Relaxed structures: Sr3Sc2O6

Biaxial strain was applied to Sr3Sc2O6 in the (001) plane. Positive strain is tensile. Indices refer to the conventional cell of the ordered crystal (I4/mmm). The atoms and the rest of the lattice relaxed, so that the only stress is the imposed one.

Sr3Sc2O6 (I4/mmm), relaxed in vdW-DF3-opt1 (Quantum ESPRESSO):
{"group": "I4/mmm", "cell": {"a": 4.039, "c": 19.933}, "sites": [["O", "4e", 0, 0, 0.301], ["O", "8g", 0, 0.5, 0.0822], ["Sc", "4e", 0, 0, 0.3989], ["Sr", "2a", 0, 0, 0], ["Sr", "4e", 0, 0, 0.1808]]}

Sr3Sc2O6 (I4/mmm), -2.4% biaxial strain in the (001) plane, relaxed in r2SCAN (our DFT code):
{"group": "I4/mmm", "cell": {"a": 3.959, "c": 20.426}, "sites": [["O", "4e", 0, 0, 0.3013], ["O", "8g", 0, 0.5, 0.0815], ["Sc", "4e", 0, 0, 0.3981], ["Sr", "2a", 0, 0, 0], ["Sr", "4e", 0, 0, 0.1824]]}

Sr3Sc2O6 (I4/mmm), -2.4% biaxial strain in the (001) plane, relaxed in PBEsol (our DFT code):
{"group": "I4/mmm", "cell": {"a": 3.938, "c": 20.274}, "sites": [["O", "4e", 0, 0, 0.301], ["O", "8g", 0, 0.5, 0.0812], ["Sc", "4e", 0, 0, 0.3982], ["Sr", "2a", 0, 0, 0], ["Sr", "4e", 0, 0, 0.1823]]}

Sr3Sc2O6 (I4/mmm), -2.4% biaxial strain in the (001) plane, relaxed in vdW-DF3-opt1 (Quantum ESPRESSO):
{"group": "I4/mmm", "cell": {"a": 3.942, "c": 20.302}, "sites": [["O", "4e", 0, 0, 0.301], ["O", "8g", 0, 0.5, 0.0812], ["Sc", "4e", 0, 0, 0.3982], ["Sr", "2a", 0, 0, 0], ["Sr", "4e", 0, 0, 0.1822]]}

Sr3Sc2O6 (I4/mmm), -2.4% biaxial strain in the (001) plane, relaxed in r2SCAN+rVV10 (our DFT code):
{"group": "I4/mmm", "cell": {"a": 3.947, "c": 20.351}, "sites": [["O", "4e", 0, 0, 0.3012], ["O", "8g", 0, 0.5, 0.0813], ["Sc", "4e", 0, 0, 0.3983], ["Sr", "2a", 0, 0, 0], ["Sr", "4e", 0, 0, 0.1823]]}

Sr3Sc2O6 (I4/mmm), -1.2% biaxial strain in the (001) plane, relaxed in r2SCAN (our DFT code):
{"group": "I4/mmm", "cell": {"a": 4.008, "c": 20.238}, "sites": [["O", "4e", 0, 0, 0.3013], ["O", "8g", 0, 0.5, 0.0821], ["Sc", "4e", 0, 0, 0.3984], ["Sr", "2a", 0, 0, 0], ["Sr", "4e", 0, 0, 0.1817]]}

Sr3Sc2O6 (I4/mmm), -1.2% biaxial strain in the (001) plane, relaxed in PBEsol (our DFT code):
{"group": "I4/mmm", "cell": {"a": 3.986, "c": 20.08}, "sites": [["O", "4e", 0, 0, 0.301], ["O", "8g", 0, 0.5, 0.0818], ["Sc", "4e", 0, 0, 0.3985], ["Sr", "2a", 0, 0, 0], ["Sr", "4e", 0, 0, 0.1816]]}

Sr3Sc2O6 (I4/mmm), -1.2% biaxial strain in the (001) plane, relaxed in vdW-DF3-opt1 (Quantum ESPRESSO):
{"group": "I4/mmm", "cell": {"a": 3.991, "c": 20.109}, "sites": [["O", "4e", 0, 0, 0.301], ["O", "8g", 0, 0.5, 0.0817], ["Sc", "4e", 0, 0, 0.3986], ["Sr", "2a", 0, 0, 0], ["Sr", "4e", 0, 0, 0.1815]]}

Sr3Sc2O6 (I4/mmm), -1.2% biaxial strain in the (001) plane, relaxed in r2SCAN+rVV10 (our DFT code):
{"group": "I4/mmm", "cell": {"a": 3.996, "c": 20.162}, "sites": [["O", "4e", 0, 0, 0.3012], ["O", "8g", 0, 0.5, 0.0818], ["Sc", "4e", 0, 0, 0.3986], ["Sr", "2a", 0, 0, 0], ["Sr", "4e", 0, 0, 0.1816]]}

Sr3Sc2O6 (I4/mmm), +1.2% biaxial strain in the (001) plane, relaxed in r2SCAN (our DFT code):
{"group": "I4/mmm", "cell": {"a": 4.105, "c": 19.909}, "sites": [["O", "4e", 0, 0, 0.3012], ["O", "8g", 0, 0.5, 0.0831], ["Sc", "4e", 0, 0, 0.3986], ["Sr", "2a", 0, 0, 0], ["Sr", "4e", 0, 0, 0.1804]]}

Sr3Sc2O6 (I4/mmm), +1.2% biaxial strain in the (001) plane, relaxed in PBEsol (our DFT code):
{"group": "I4/mmm", "cell": {"a": 4.083, "c": 19.746}, "sites": [["O", "4e", 0, 0, 0.3009], ["O", "8g", 0, 0.5, 0.0829], ["Sc", "4e", 0, 0, 0.3988], ["Sr", "2a", 0, 0, 0], ["Sr", "4e", 0, 0, 0.1803]]}

Sr3Sc2O6 (I4/mmm), +1.2% biaxial strain in the (001) plane, relaxed in vdW-DF3-opt1 (Quantum ESPRESSO):
{"group": "I4/mmm", "cell": {"a": 4.088, "c": 19.772}, "sites": [["O", "4e", 0, 0, 0.3009], ["O", "8g", 0, 0.5, 0.0827], ["Sc", "4e", 0, 0, 0.399], ["Sr", "2a", 0, 0, 0], ["Sr", "4e", 0, 0, 0.1801]]}

Sr3Sc2O6 (I4/mmm), +1.2% biaxial strain in the (001) plane, relaxed in r2SCAN+rVV10 (our DFT code):
{"group": "I4/mmm", "cell": {"a": 4.093, "c": 19.831}, "sites": [["O", "4e", 0, 0, 0.3011], ["O", "8g", 0, 0.5, 0.0828], ["Sc", "4e", 0, 0, 0.399], ["Sr", "2a", 0, 0, 0], ["Sr", "4e", 0, 0, 0.1803]]}

Sr3Sc2O6 (I4/mmm), +2.4% biaxial strain in the (001) plane, relaxed in r2SCAN (our DFT code):
{"group": "I4/mmm", "cell": {"a": 4.154, "c": 19.766}, "sites": [["O", "4e", 0, 0, 0.301], ["O", "8g", 0, 0.5, 0.0836], ["Sc", "4e", 0, 0, 0.3986], ["Sr", "2a", 0, 0, 0], ["Sr", "4e", 0, 0, 0.1798]]}

Sr3Sc2O6 (I4/mmm), +2.4% biaxial strain in the (001) plane, relaxed in PBEsol (our DFT code):
{"group": "I4/mmm", "cell": {"a": 4.132, "c": 19.6}, "sites": [["O", "4e", 0, 0, 0.3007], ["O", "8g", 0, 0.5, 0.0834], ["Sc", "4e", 0, 0, 0.3988], ["Sr", "2a", 0, 0, 0], ["Sr", "4e", 0, 0, 0.1796]]}

Sr3Sc2O6 (I4/mmm), +2.4% biaxial strain in the (001) plane, relaxed in vdW-DF3-opt1 (Quantum ESPRESSO):
{"group": "I4/mmm", "cell": {"a": 4.136, "c": 19.625}, "sites": [["O", "4e", 0, 0, 0.3008], ["O", "8g", 0, 0.5, 0.0832], ["Sc", "4e", 0, 0, 0.3991], ["Sr", "2a", 0, 0, 0], ["Sr", "4e", 0, 0, 0.1795]]}

Sr3Sc2O6 (I4/mmm), +2.4% biaxial strain in the (001) plane, relaxed in r2SCAN+rVV10 (our DFT code):
{"group": "I4/mmm", "cell": {"a": 4.141, "c": 19.686}, "sites": [["O", "4e", 0, 0, 0.301], ["O", "8g", 0, 0.5, 0.0833], ["Sc", "4e", 0, 0, 0.399], ["Sr", "2a", 0, 0, 0], ["Sr", "4e", 0, 0, 0.1797]]}

Sr3Sc2O6 (I4/mmm), +2.4% biaxial strain in the (001) plane, other dimensions held, relaxed in r2SCAN (our DFT code):
{"group": "I4/mmm", "cell": {"a": 4.154, "c": 20.067}, "sites": [["O", "4e", 0, 0, 0.3013], ["O", "8g", 0, 0.5, 0.0838], ["Sc", "4e", 0, 0, 0.3981], ["Sr", "2a", 0, 0, 0], ["Sr", "4e", 0, 0, 0.1804]]}

Sr3Sc2O6 (I4/mmm), +2.4% biaxial strain in the (001) plane, other dimensions held, relaxed in PBEsol (our DFT code):
{"group": "I4/mmm", "cell": {"a": 4.132, "c": 19.906}, "sites": [["O", "4e", 0, 0, 0.301], ["O", "8g", 0, 0.5, 0.0837], ["Sc", "4e", 0, 0, 0.3982], ["Sr", "2a", 0, 0, 0], ["Sr", "4e", 0, 0, 0.1802]]}

Sr3Sc2O6 (I4/mmm), +2.4% biaxial strain in the (001) plane, other dimensions held, relaxed in vdW-DF3-opt1 (Quantum ESPRESSO):
{"group": "I4/mmm", "cell": {"a": 4.136, "c": 19.934}, "sites": [["O", "4e", 0, 0, 0.3011], ["O", "8g", 0, 0.5, 0.0835], ["Sc", "4e", 0, 0, 0.3985], ["Sr", "2a", 0, 0, 0], ["Sr", "4e", 0, 0, 0.1801]]}

Sr3Sc2O6 (I4/mmm), +2.4% biaxial strain in the (001) plane, other dimensions held, relaxed in r2SCAN+rVV10 (our DFT code):
{"group": "I4/mmm", "cell": {"a": 4.141, "c": 19.989}, "sites": [["O", "4e", 0, 0, 0.3013], ["O", "8g", 0, 0.5, 0.0835], ["Sc", "4e", 0, 0, 0.3984], ["Sr", "2a", 0, 0, 0], ["Sr", "4e", 0, 0, 0.1803]]}
